Relaxed structures: I41/a ZrGeO4(001) on P41212 SiO2(001)

1 cell of ZrGeO4(001) on 1 of SiO2(001), with [100] along [100]; the film is strained by +1.8% and +1.8% in the plane and −1.3% along its normal. The learned potential PET-MAD placed the film on the substrate, for up to three pairs of terminations. DFT then relaxed up to 6 Å on each side of the interface, with the rest of the substrate held and the rest of the film rigid, and the same atoms of each slab alone.

The interface (7 Ge, 50 O, 11 Si and 7 Zr atoms), relaxed in r2SCAN+rVV10:
75
Lattice="4.9536 0 0 0 4.9536 0 0 0 50.4" pbc="T T F"
O 4.165 1.311 7.08
Si 0.475 0.944 7.824
O 1.103 4.433 7.992
O 1.343 1.916 8.76
Si 1.529 3.457 9.21
O 3.064 3.668 9.647
O 0.587 3.775 10.489
Si 4 3.99 10.923
O 3.791 0.576 11.361
O 3.651 3.046 12.18
Si 3.441 1.513 12.63
O 1.908 1.302 13.08
O 4.385 1.174 13.894
Si 0.964 0.964 14.344
O 1.174 4.385 14.794
O 1.302 1.908 15.608
Si 1.513 3.441 16.058
O 3.046 3.651 16.508
O 0.569 3.779 17.322
Si 3.989 3.989 17.772
O 3.779 0.569 18.222
O 3.651 3.046 19.036
Si 3.441 1.513 19.486
O 1.9 1.343 19.933
O 4.376 1.134 20.744
Si 0.964 0.97 21.194
O 1.249 4.393 21.618
O 1.234 1.923 22.467
Si 1.558 3.442 22.887
O 3.117 3.53 23.303
O 0.633 3.933 24.136
Si 4.02 4.098 24.514
O 3.503 0.563 25.034
O 3.776 3.269 25.932
O 1.309 1.593 25.981
Zr 2.568 0.278 26.834
Ge 0.166 2.529 26.859
O 0.947 3.971 27.548
O 4.152 1.337 27.756
O 1.683 1.371 28.602
O 3.413 3.97 28.583
Zr 0.065 0.175 29.44
Ge 2.567 2.668 29.443
O 3.868 1.817 30.314
O 1.223 3.5 30.27
O 1.213 1.002 31.189
O 3.874 4.308 31.187
Ge 2.544 0.178 32.043
Zr 0.068 2.655 32.043
O 3.371 1.507 32.9
O 1.725 3.797 32.899
O 0.896 1.504 33.788
O 4.202 3.8 33.791
Ge 0.069 0.178 34.648
Zr 2.545 2.654 34.647
O 3.692 1.002 35.502
O 1.399 4.308 35.504
O 1.397 1.831 36.394
O 3.69 3.479 36.396
Zr 2.545 0.179 37.251
Ge 0.067 2.655 37.251
O 4.202 1.32 38.106
O 0.894 3.984 38.107
O 1.71 1.318 39.019
O 3.385 3.988 39.018
Zr 0.07 0.176 39.866
Ge 2.547 2.654 39.857
O 3.89 1.807 40.66
O 1.201 3.499 40.659
O 1.267 1.075 41.695
O 3.824 4.232 41.693
Zr 0.07 2.654 42.379
Ge 2.546 0.176 42.608
O 3.601 1.431 43.315
O 1.489 3.877 43.314

The strained slab of I41/a ZrGeO4(001) alone (7 Ge, 28 O and 7 Zr atoms), relaxed in r2SCAN+rVV10:
42
Lattice="4.9536 0 0 0 4.9536 0 0 0 30.72" pbc="T T F"
O 1.316 1.604 6.693
O 3.762 3.714 6.692
Ge 0.062 2.659 7.399
Zr 2.539 0.182 7.62
O 4.118 1.384 8.315
O 0.961 3.934 8.315
O 1.694 1.312 9.345
O 3.385 4.005 9.345
Zr 0.062 0.182 10.141
Ge 2.539 2.659 10.147
O 3.872 1.821 10.988
O 1.206 3.496 10.988
O 1.208 1.006 11.901
O 3.869 4.312 11.899
Ge 2.539 0.181 12.756
Zr 0.063 2.659 12.755
O 3.365 1.511 13.612
O 1.72 3.801 13.611
O 0.89 1.508 14.501
O 4.196 3.803 14.504
Ge 0.063 0.182 15.36
Zr 2.539 2.658 15.359
O 3.686 1.006 16.215
O 1.393 4.311 16.216
O 1.392 1.835 17.107
O 3.685 3.483 17.109
Zr 2.54 0.182 17.963
Ge 0.062 2.658 17.963
O 4.197 1.324 18.818
O 0.888 3.987 18.819
O 1.704 1.322 19.731
O 3.379 3.992 19.731
Zr 0.064 0.179 20.578
Ge 2.541 2.657 20.569
O 3.884 1.811 21.373
O 1.196 3.502 21.371
O 1.262 1.079 22.408
O 3.818 4.236 22.405
Zr 0.064 2.657 23.091
Ge 2.541 0.18 23.32
O 3.596 1.434 24.027
O 1.484 3.88 24.026

The interface (7 Ge, 50 O, 11 Si and 7 Zr atoms), relaxed in r2SCAN+rVV10:
75
Lattice="4.9536 0 0 0 4.9536 0 0 0 50.4" pbc="T T F"
O 3.043 1.301 6.91
Si 1.907 0.943 7.835
O 1.261 4.457 8.135
O 1.221 1.936 8.907
Si 1.504 3.454 9.382
O 3.039 3.633 9.854
O 0.56 3.786 10.643
Si 3.986 3.989 11.11
O 3.769 0.571 11.553
O 3.651 3.046 12.374
Si 3.441 1.513 12.824
O 1.908 1.302 13.274
O 4.385 1.174 14.088
Si 0.964 0.964 14.538
O 1.174 4.385 14.988
O 1.302 1.908 15.802
Si 1.513 3.441 16.252
O 3.046 3.651 16.702
O 0.569 3.779 17.516
Si 3.989 3.989 17.966
O 3.779 0.569 18.416
O 3.651 3.046 19.229
Si 3.441 1.513 19.679
O 1.899 1.353 20.129
O 4.377 1.127 20.936
Si 0.964 0.979 21.391
O 1.286 4.417 21.832
O 1.216 1.944 22.657
Si 1.579 3.454 23.09
O 3.137 3.517 23.493
O 0.636 3.896 24.347
Si 4.134 3.28 24.741
O 4.208 1.777 25.276
O 3.56 4.21 26.009
O 1.666 1.907 26.273
Zr 0.036 0.964 26.967
Ge 2.476 3.208 27.081
O 1.195 4.231 27.726
O 3.843 2.462 27.952
O 3.796 0.009 28.709
O 1.197 1.759 28.804
Ge 2.531 0.89 29.603
Zr 0.025 3.368 29.619
O 1.678 4.515 30.436
O 3.356 2.2 30.491
O 0.853 2.23 31.362
O 4.158 4.523 31.36
Ge 0.028 0.899 32.216
Zr 2.506 3.375 32.216
O 1.357 0.073 33.072
O 3.647 1.718 33.072
O 1.355 2.548 33.961
O 3.65 4.196 33.964
Zr 2.504 0.899 34.82
Ge 0.029 3.375 34.821
O 4.158 2.045 35.677
O 0.852 4.706 35.675
O 1.681 2.046 36.567
O 3.329 4.707 36.569
Zr 0.029 0.898 37.423
Ge 2.505 3.376 37.424
O 3.834 2.55 38.28
O 1.17 4.195 38.279
O 3.838 0.059 39.191
O 1.168 1.734 39.191
Ge 2.504 0.897 40.03
Zr 0.026 3.374 40.039
O 3.349 2.242 40.832
O 1.657 4.507 40.833
O 0.925 2.176 41.868
O 4.083 4.574 41.866
Zr 2.504 3.373 42.551
Ge 0.027 0.897 42.781
O 3.727 1.954 43.487
O 1.281 4.796 43.488
